Relaxed structures from a DFT study of atomic N adsorbed on Ir(111) precovered with 9.7 O per nm²

They can include metastable forms and reference structures, such as a clean host or a free molecule. Learned potentials proposed many of the starting structures, and made any amorphous part.

A slab (Ir96NO10), relaxed in rev-vdW-DF2 with the first 64 atoms held:
107
Lattice="10.9144 0 0 -5.4572 9.4522 0 0 0 25" pbc="T T F"
Ir 1.364 0.788 6
Ir 4.093 0.788 6
Ir 6.822 0.788 6
Ir 9.55 0.788 6
Ir 0 3.151 6
Ir 2.729 3.151 6
Ir 5.457 3.151 6
Ir 8.186 3.151 6
Ir -1.364 5.514 6
Ir 1.364 5.514 6
Ir 4.093 5.514 6
Ir 6.822 5.514 6
Ir -2.729 7.877 6
Ir 0 7.877 6
Ir 2.729 7.877 6
Ir 5.457 7.877 6
Ir 0 0 8.228
Ir 2.729 0 8.228
Ir 5.457 0 8.228
Ir 8.186 0 8.228
Ir -1.364 2.363 8.228
Ir 1.364 2.363 8.228
Ir 4.093 2.363 8.228
Ir 6.822 2.363 8.228
Ir -2.729 4.726 8.228
Ir 0 4.726 8.228
Ir 2.729 4.726 8.228
Ir 5.457 4.726 8.228
Ir -4.093 7.089 8.228
Ir -1.364 7.089 8.228
Ir 1.364 7.089 8.228
Ir 4.093 7.089 8.228
Ir 0 1.575 10.456
Ir 2.729 1.575 10.456
Ir 5.457 1.575 10.456
Ir 8.186 1.575 10.456
Ir -1.364 3.938 10.456
Ir 1.364 3.938 10.456
Ir 4.093 3.938 10.456
Ir 6.822 3.938 10.456
Ir -2.729 6.301 10.456
Ir 0 6.301 10.456
Ir 2.729 6.301 10.456
Ir 5.457 6.301 10.456
Ir -4.093 8.665 10.456
Ir -1.364 8.665 10.456
Ir 1.364 8.665 10.456
Ir 4.093 8.665 10.456
Ir 1.364 0.788 12.684
Ir 4.093 0.788 12.684
Ir 6.822 0.788 12.684
Ir 9.55 0.788 12.684
Ir 0 3.151 12.684
Ir 2.729 3.151 12.684
Ir 5.457 3.151 12.684
Ir 8.186 3.151 12.684
Ir -1.364 5.514 12.684
Ir 1.364 5.514 12.684
Ir 4.093 5.514 12.684
Ir 6.822 5.514 12.684
Ir -2.729 7.877 12.684
Ir 0 7.877 12.684
Ir 2.729 7.877 12.684
Ir 5.457 7.877 12.684
Ir 0.011 0.004 14.906
Ir 5.461 0.004 14.915
Ir 8.171 0.008 14.879
Ir -1.346 2.342 14.9
Ir 1.385 2.372 14.902
Ir 4.079 2.371 14.912
Ir 6.82 2.358 14.915
Ir -2.718 4.722 14.923
Ir -0.015 4.735 14.908
Ir 2.731 4.704 14.902
Ir 5.479 4.718 14.89
Ir -1.356 7.082 14.923
Ir 1.391 7.083 14.899
Ir 4.095 7.078 14.906
Ir 6.804 7.099 14.92
Ir -2.711 9.437 14.89
Ir -0.002 1.528 17.14
Ir 5.489 1.557 17.148
Ir 1.416 3.908 17.147
Ir -2.67 6.268 17.148
Ir 2.768 6.327 17.139
Ir 4.121 8.648 17.132
Ir 8.206 1.516 17.178
Ir 2.713 1.628 17.179
Ir 4.04 3.925 17.178
Ir 6.821 3.912 17.204
Ir -1.354 3.959 17.157
Ir -0.013 6.283 17.157
Ir 5.422 6.362 17.182
Ir -4.162 8.665 17.183
Ir -1.341 8.678 17.206
Ir 1.425 8.675 17.177
O 4.111 0.82 18.438
O 0.004 3.133 18.412
O 5.438 3.119 18.438
O 1.382 5.519 18.412
O 6.832 5.559 18.41
O -2.764 7.845 18.411
N 2.829 9.394 18.393
O 1.33 0.784 18.479
O 8.237 3.107 18.466
O 4.079 5.545 18.478
O 0.063 7.854 18.467

A slab (Ir96NO10), relaxed in rev-vdW-DF2 with the first 64 atoms held:
107
Lattice="10.9144 0 0 -5.4572 9.4522 0 0 0 25" pbc="T T F"
Ir 1.364 0.788 6
Ir 4.093 0.788 6
Ir 6.822 0.788 6
Ir 9.55 0.788 6
Ir 0 3.151 6
Ir 2.729 3.151 6
Ir 5.457 3.151 6
Ir 8.186 3.151 6
Ir -1.364 5.514 6
Ir 1.364 5.514 6
Ir 4.093 5.514 6
Ir 6.822 5.514 6
Ir -2.729 7.877 6
Ir 0 7.877 6
Ir 2.729 7.877 6
Ir 5.457 7.877 6
Ir 0 0 8.228
Ir 2.729 0 8.228
Ir 5.457 0 8.228
Ir 8.186 0 8.228
Ir -1.364 2.363 8.228
Ir 1.364 2.363 8.228
Ir 4.093 2.363 8.228
Ir 6.822 2.363 8.228
Ir -2.729 4.726 8.228
Ir 0 4.726 8.228
Ir 2.729 4.726 8.228
Ir 5.457 4.726 8.228
Ir -4.093 7.089 8.228
Ir -1.364 7.089 8.228
Ir 1.364 7.089 8.228
Ir 4.093 7.089 8.228
Ir 0 1.575 10.456
Ir 2.729 1.575 10.456
Ir 5.457 1.575 10.456
Ir 8.186 1.575 10.456
Ir -1.364 3.938 10.456
Ir 1.364 3.938 10.456
Ir 4.093 3.938 10.456
Ir 6.822 3.938 10.456
Ir -2.729 6.301 10.456
Ir 0 6.301 10.456
Ir 2.729 6.301 10.456
Ir 5.457 6.301 10.456
Ir -4.093 8.665 10.456
Ir -1.364 8.665 10.456
Ir 1.364 8.665 10.456
Ir 4.093 8.665 10.456
Ir 1.364 0.788 12.684
Ir 4.093 0.788 12.684
Ir 6.822 0.788 12.684
Ir 9.55 0.788 12.684
Ir 0 3.151 12.684
Ir 2.729 3.151 12.684
Ir 5.457 3.151 12.684
Ir 8.186 3.151 12.684
Ir -1.364 5.514 12.684
Ir 1.364 5.514 12.684
Ir 4.093 5.514 12.684
Ir 6.822 5.514 12.684
Ir -2.729 7.877 12.684
Ir 0 7.877 12.684
Ir 2.729 7.877 12.684
Ir 5.457 7.877 12.684
Ir 8.203 0.01 14.91
Ir 10.908 0.006 14.922
Ir 9.554 2.342 14.898
Ir 1.387 2.373 14.907
Ir 4.094 2.357 14.911
Ir 6.806 2.372 14.904
Ir -2.712 4.718 14.882
Ir -0.021 4.716 14.884
Ir 2.711 4.729 14.908
Ir 5.481 4.731 14.912
Ir -1.36 7.089 14.924
Ir 1.381 7.103 14.911
Ir 4.095 7.071 14.912
Ir 6.807 7.094 14.924
Ir -2.741 9.442 14.89
Ir 0.016 9.438 14.878
Ir -0.035 1.566 17.137
Ir 5.438 1.621 17.128
Ir 8.246 1.564 17.138
Ir 4.098 3.881 17.096
Ir 6.814 3.889 17.138
Ir -0.01 6.299 17.11
Ir 1.303 8.649 17.148
Ir 2.764 1.648 17.174
Ir 1.381 3.922 17.166
Ir -1.378 4.003 17.151
Ir -2.615 6.319 17.202
Ir 2.715 6.279 17.23
Ir 5.438 6.276 17.238
Ir -1.329 8.615 17.209
Ir 4.098 8.754 17.157
Ir -4.014 8.63 17.297
O 6.806 0.808 18.394
O 1.387 0.88 18.434
O 8.194 3.139 18.441
O -0.011 3.153 18.43
O 6.889 5.466 18.415
O 2.714 7.934 18.426
O 4.125 0.817 18.456
O 4.077 5.351 18.468
O 1.27 5.522 18.462
N -2.603 7.819 18.479
O 5.394 7.901 18.467

A slab (Ir96NO10), relaxed in rev-vdW-DF2 with the first 64 atoms held:
107
Lattice="10.9144 0 0 -5.4572 9.4522 0 0 0 25" pbc="T T F"
Ir 1.364 0.788 6
Ir 4.093 0.788 6
Ir 6.822 0.788 6
Ir 9.55 0.788 6
Ir 0 3.151 6
Ir 2.729 3.151 6
Ir 5.457 3.151 6
Ir 8.186 3.151 6
Ir -1.364 5.514 6
Ir 1.364 5.514 6
Ir 4.093 5.514 6
Ir 6.822 5.514 6
Ir -2.729 7.877 6
Ir 0 7.877 6
Ir 2.729 7.877 6
Ir 5.457 7.877 6
Ir 0 0 8.228
Ir 2.729 0 8.228
Ir 5.457 0 8.228
Ir 8.186 0 8.228
Ir -1.364 2.363 8.228
Ir 1.364 2.363 8.228
Ir 4.093 2.363 8.228
Ir 6.822 2.363 8.228
Ir -2.729 4.726 8.228
Ir 0 4.726 8.228
Ir 2.729 4.726 8.228
Ir 5.457 4.726 8.228
Ir -4.093 7.089 8.228
Ir -1.364 7.089 8.228
Ir 1.364 7.089 8.228
Ir 4.093 7.089 8.228
Ir 0 1.575 10.456
Ir 2.729 1.575 10.456
Ir 5.457 1.575 10.456
Ir 8.186 1.575 10.456
Ir -1.364 3.938 10.456
Ir 1.364 3.938 10.456
Ir 4.093 3.938 10.456
Ir 6.822 3.938 10.456
Ir -2.729 6.301 10.456
Ir 0 6.301 10.456
Ir 2.729 6.301 10.456
Ir 5.457 6.301 10.456
Ir -4.093 8.665 10.456
Ir -1.364 8.665 10.456
Ir 1.364 8.665 10.456
Ir 4.093 8.665 10.456
Ir 1.364 0.788 12.684
Ir 4.093 0.788 12.684
Ir 6.822 0.788 12.684
Ir 9.55 0.788 12.684
Ir 0 3.151 12.684
Ir 2.729 3.151 12.684
Ir 5.457 3.151 12.684
Ir 8.186 3.151 12.684
Ir -1.364 5.514 12.684
Ir 1.364 5.514 12.684
Ir 4.093 5.514 12.684
Ir 6.822 5.514 12.684
Ir -2.729 7.877 12.684
Ir 0 7.877 12.684
Ir 2.729 7.877 12.684
Ir 5.457 7.877 12.684
Ir 1.366 2.362 14.82
Ir 5.458 0 14.924
Ir 8.197 0.002 14.928
Ir -1.359 2.373 14.909
Ir 4.097 2.369 14.91
Ir 6.826 2.379 14.89
Ir -0.006 4.717 14.909
Ir 2.739 4.715 14.915
Ir 5.474 4.735 14.916
Ir 8.174 4.733 14.916
Ir -1.376 7.078 14.89
Ir 1.368 7.079 14.928
Ir 4.108 7.081 14.891
Ir 6.823 7.071 14.916
Ir -5.442 9.449 14.915
Ir -2.732 9.446 14.91
Ir 0.019 1.583 17.123
Ir 2.723 1.579 17.132
Ir 1.368 3.918 17.122
Ir 1.366 8.663 17.142
Ir 5.381 1.57 17.152
Ir 8.271 1.575 17.155
Ir -1.304 3.904 17.157
Ir 4.039 3.894 17.156
Ir 0.043 6.228 17.155
Ir 2.692 6.217 17.151
Ir -4.081 8.734 17.156
Ir -1.397 8.734 17.153
Ir 4.148 8.739 17.151
Ir 6.826 3.912 17.279
Ir -2.703 6.312 17.279
Ir 5.447 6.308 17.28
N 1.367 2.361 18.322
O 6.83 0.806 18.38
O -0.011 7.859 18.379
O 2.757 7.862 18.366
O 5.35 3.083 18.474
O 8.306 3.086 18.476
O -1.248 5.442 18.476
O 3.992 5.439 18.473
O 6.829 5.51 18.523
O -2.723 8.006 18.475
O 5.472 8.003 18.473

A slab (Ir96NO10), relaxed in rev-vdW-DF2 with the first 64 atoms held:
107
Lattice="10.9144 0 0 -5.4572 9.4522 0 0 0 25" pbc="T T F"
Ir 1.364 0.788 6
Ir 4.093 0.788 6
Ir 6.822 0.788 6
Ir 9.55 0.788 6
Ir 0 3.151 6
Ir 2.729 3.151 6
Ir 5.457 3.151 6
Ir 8.186 3.151 6
Ir -1.364 5.514 6
Ir 1.364 5.514 6
Ir 4.093 5.514 6
Ir 6.822 5.514 6
Ir -2.729 7.877 6
Ir 0 7.877 6
Ir 2.729 7.877 6
Ir 5.457 7.877 6
Ir 0 0 8.228
Ir 2.729 0 8.228
Ir 5.457 0 8.228
Ir 8.186 0 8.228
Ir -1.364 2.363 8.228
Ir 1.364 2.363 8.228
Ir 4.093 2.363 8.228
Ir 6.822 2.363 8.228
Ir -2.729 4.726 8.228
Ir 0 4.726 8.228
Ir 2.729 4.726 8.228
Ir 5.457 4.726 8.228
Ir -4.093 7.089 8.228
Ir -1.364 7.089 8.228
Ir 1.364 7.089 8.228
Ir 4.093 7.089 8.228
Ir 0 1.575 10.456
Ir 2.729 1.575 10.456
Ir 5.457 1.575 10.456
Ir 8.186 1.575 10.456
Ir -1.364 3.938 10.456
Ir 1.364 3.938 10.456
Ir 4.093 3.938 10.456
Ir 6.822 3.938 10.456
Ir -2.729 6.301 10.456
Ir 0 6.301 10.456
Ir 2.729 6.301 10.456
Ir 5.457 6.301 10.456
Ir -4.093 8.665 10.456
Ir -1.364 8.665 10.456
Ir 1.364 8.665 10.456
Ir 4.093 8.665 10.456
Ir 1.364 0.788 12.684
Ir 4.093 0.788 12.684
Ir 6.822 0.788 12.684
Ir 9.55 0.788 12.684
Ir 0 3.151 12.684
Ir 2.729 3.151 12.684
Ir 5.457 3.151 12.684
Ir 8.186 3.151 12.684
Ir -1.364 5.514 12.684
Ir 1.364 5.514 12.684
Ir 4.093 5.514 12.684
Ir 6.822 5.514 12.684
Ir -2.729 7.877 12.684
Ir 0 7.877 12.684
Ir 2.729 7.877 12.684
Ir 5.457 7.877 12.684
Ir 5.477 0.014 14.899
Ir 10.909 0.004 14.881
Ir -1.36 2.385 14.896
Ir 1.367 2.357 14.9
Ir 4.085 2.359 14.863
Ir 6.819 2.357 14.95
Ir -0.008 4.724 14.918
Ir 2.746 4.726 14.899
Ir 5.468 4.741 14.908
Ir 8.173 4.716 14.881
Ir -4.069 7.083 14.878
Ir 1.352 7.081 14.888
Ir -2.726 9.435 14.902
Ir 2.727 9.451 14.932
Ir -1.351 7.088 14.955
Ir 4.088 7.09 14.95
Ir 4.092 3.932 17.093
Ir -4.052 8.649 17.088
Ir 5.445 1.55 17.191
Ir 8.158 1.539 17.165
Ir 0.052 1.607 17.169
Ir 2.696 1.561 17.178
Ir -1.345 3.923 17.163
Ir 1.408 3.868 17.165
Ir 6.802 3.95 17.228
Ir 2.774 6.194 17.162
Ir 0.043 6.26 17.234
Ir 5.419 6.304 17.167
Ir -2.707 6.358 17.186
Ir -1.445 8.682 17.152
Ir 1.357 8.72 17.166
Ir 4.159 8.708 17.191
N 1.382 2.355 18.446
O 8.206 3.102 18.438
O 6.808 5.578 18.442
O 2.74 7.825 18.375
O -0.026 7.927 18.413
O 5.55 7.919 18.445
O 4.048 0.776 18.491
O 9.578 0.829 18.466
O 5.344 3.156 18.462
O 1.437 5.425 18.493
O -1.371 5.486 18.47

A slab (Ir96NO10), relaxed in rev-vdW-DF2 with the first 64 atoms held:
107
Lattice="10.9144 0 0 -5.4572 9.4522 0 0 0 25" pbc="T T F"
Ir 1.364 0.788 6
Ir 4.093 0.788 6
Ir 6.822 0.788 6
Ir 9.55 0.788 6
Ir 0 3.151 6
Ir 2.729 3.151 6
Ir 5.457 3.151 6
Ir 8.186 3.151 6
Ir -1.364 5.514 6
Ir 1.364 5.514 6
Ir 4.093 5.514 6
Ir 6.822 5.514 6
Ir -2.729 7.877 6
Ir 0 7.877 6
Ir 2.729 7.877 6
Ir 5.457 7.877 6
Ir 0 0 8.228
Ir 2.729 0 8.228
Ir 5.457 0 8.228
Ir 8.186 0 8.228
Ir -1.364 2.363 8.228
Ir 1.364 2.363 8.228
Ir 4.093 2.363 8.228
Ir 6.822 2.363 8.228
Ir -2.729 4.726 8.228
Ir 0 4.726 8.228
Ir 2.729 4.726 8.228
Ir 5.457 4.726 8.228
Ir -4.093 7.089 8.228
Ir -1.364 7.089 8.228
Ir 1.364 7.089 8.228
Ir 4.093 7.089 8.228
Ir 0 1.575 10.456
Ir 2.729 1.575 10.456
Ir 5.457 1.575 10.456
Ir 8.186 1.575 10.456
Ir -1.364 3.938 10.456
Ir 1.364 3.938 10.456
Ir 4.093 3.938 10.456
Ir 6.822 3.938 10.456
Ir -2.729 6.301 10.456
Ir 0 6.301 10.456
Ir 2.729 6.301 10.456
Ir 5.457 6.301 10.456
Ir -4.093 8.665 10.456
Ir -1.364 8.665 10.456
Ir 1.364 8.665 10.456
Ir 4.093 8.665 10.456
Ir 1.364 0.788 12.684
Ir 4.093 0.788 12.684
Ir 6.822 0.788 12.684
Ir 9.55 0.788 12.684
Ir 0 3.151 12.684
Ir 2.729 3.151 12.684
Ir 5.457 3.151 12.684
Ir 8.186 3.151 12.684
Ir -1.364 5.514 12.684
Ir 1.364 5.514 12.684
Ir 4.093 5.514 12.684
Ir 6.822 5.514 12.684
Ir -2.729 7.877 12.684
Ir 0 7.877 12.684
Ir 2.729 7.877 12.684
Ir 5.457 7.877 12.684
Ir 8.202 0.01 14.912
Ir 1.347 2.369 14.879
Ir 4.101 2.365 14.905
Ir 6.838 2.353 14.895
Ir 9.545 2.369 14.928
Ir -0.015 4.704 14.894
Ir 2.744 4.72 14.909
Ir 5.475 4.735 14.904
Ir 8.17 4.736 14.913
Ir -1.341 7.08 14.885
Ir 1.365 7.085 14.933
Ir 4.075 7.1 14.93
Ir 6.823 7.067 14.902
Ir -5.449 9.438 14.917
Ir -2.75 9.451 14.882
Ir -0.003 9.451 14.916
Ir 2.75 1.552 17.121
Ir 4.098 3.875 17.123
Ir -4.031 8.697 17.141
Ir -1.371 8.685 17.089
Ir 5.374 1.53 17.181
Ir 0.069 1.607 17.186
Ir -1.328 3.937 17.16
Ir 1.373 3.869 17.176
Ir 6.827 3.993 17.177
Ir 2.717 6.232 17.191
Ir -2.746 6.308 17.167
Ir 0.002 6.319 17.157
Ir 5.54 6.267 17.163
Ir 1.243 8.648 17.155
Ir 4.135 8.7 17.225
Ir 8.182 1.581 17.254
N 1.476 2.304 18.407
O 5.427 3.111 18.442
O -1.35 5.535 18.44
O 4.134 5.451 18.413
O 2.661 7.881 18.374
O 5.546 7.86 18.435
O 6.721 0.739 18.466
O 9.639 0.833 18.503
O 8.199 3.211 18.46
O 1.334 5.453 18.473
O -2.649 7.953 18.463

A slab (Ir96O10), relaxed in rev-vdW-DF2 with the first 64 atoms held:
106
Lattice="10.9144 0 0 -5.4572 9.4522 0 0 0 25" pbc="T T F"
Ir 1.364 0.788 6
Ir 4.093 0.788 6
Ir 6.822 0.788 6
Ir 9.55 0.788 6
Ir 0 3.151 6
Ir 2.729 3.151 6
Ir 5.457 3.151 6
Ir 8.186 3.151 6
Ir -1.364 5.514 6
Ir 1.364 5.514 6
Ir 4.093 5.514 6
Ir 6.822 5.514 6
Ir -2.729 7.877 6
Ir 0 7.877 6
Ir 2.729 7.877 6
Ir 5.457 7.877 6
Ir 0 0 8.228
Ir 2.729 0 8.228
Ir 5.457 0 8.228
Ir 8.186 0 8.228
Ir -1.364 2.363 8.228
Ir 1.364 2.363 8.228
Ir 4.093 2.363 8.228
Ir 6.822 2.363 8.228
Ir -2.729 4.726 8.228
Ir 0 4.726 8.228
Ir 2.729 4.726 8.228
Ir 5.457 4.726 8.228
Ir -4.093 7.089 8.228
Ir -1.364 7.089 8.228
Ir 1.364 7.089 8.228
Ir 4.093 7.089 8.228
Ir 0 1.575 10.456
Ir 2.729 1.575 10.456
Ir 5.457 1.575 10.456
Ir 8.186 1.575 10.456
Ir -1.364 3.938 10.456
Ir 1.364 3.938 10.456
Ir 4.093 3.938 10.456
Ir 6.822 3.938 10.456
Ir -2.729 6.301 10.456
Ir 0 6.301 10.456
Ir 2.729 6.301 10.456
Ir 5.457 6.301 10.456
Ir -4.093 8.665 10.456
Ir -1.364 8.665 10.456
Ir 1.364 8.665 10.456
Ir 4.093 8.665 10.456
Ir 1.364 0.788 12.684
Ir 4.093 0.788 12.684
Ir 6.822 0.788 12.684
Ir 9.55 0.788 12.684
Ir 0 3.151 12.684
Ir 2.729 3.151 12.684
Ir 5.457 3.151 12.684
Ir 8.186 3.151 12.684
Ir -1.364 5.514 12.684
Ir 1.364 5.514 12.684
Ir 4.093 5.514 12.684
Ir 6.822 5.514 12.684
Ir -2.729 7.877 12.684
Ir 0 7.877 12.684
Ir 2.729 7.877 12.684
Ir 5.457 7.877 12.684
Ir 5.474 0.016 14.906
Ir 8.187 0 14.932
Ir 10.905 0 14.88
Ir -1.361 2.385 14.891
Ir 1.367 2.357 14.901
Ir 4.089 2.365 14.854
Ir 6.817 2.357 14.934
Ir -0.013 4.728 14.914
Ir 2.745 4.731 14.898
Ir 5.467 4.737 14.918
Ir 8.173 4.717 14.89
Ir -4.073 7.082 14.886
Ir -1.357 7.088 14.944
Ir 1.349 7.081 14.894
Ir 4.086 7.088 14.942
Ir -2.728 9.433 14.901
Ir 0.079 1.629 17.127
Ir 2.662 1.578 17.114
Ir 1.413 3.84 17.106
Ir 4.063 3.912 17.108
Ir -4.058 8.684 17.102
Ir 5.438 1.549 17.19
Ir 8.162 1.546 17.164
Ir -1.317 3.915 17.179
Ir 6.798 3.941 17.224
Ir 2.78 6.191 17.168
Ir 0.032 6.267 17.233
Ir 5.423 6.298 17.165
Ir -2.713 6.354 17.181
Ir -1.459 8.676 17.154
Ir 1.365 8.726 17.17
Ir 4.148 8.682 17.183
O 3.972 0.818 18.448
O 9.654 0.863 18.413
O 8.215 3.102 18.44
O 6.806 5.57 18.438
O 2.727 7.825 18.394
O -0.024 7.945 18.413
O 5.553 7.923 18.441
O 5.334 3.15 18.463
O 1.432 5.353 18.456
O -1.37 5.488 18.471
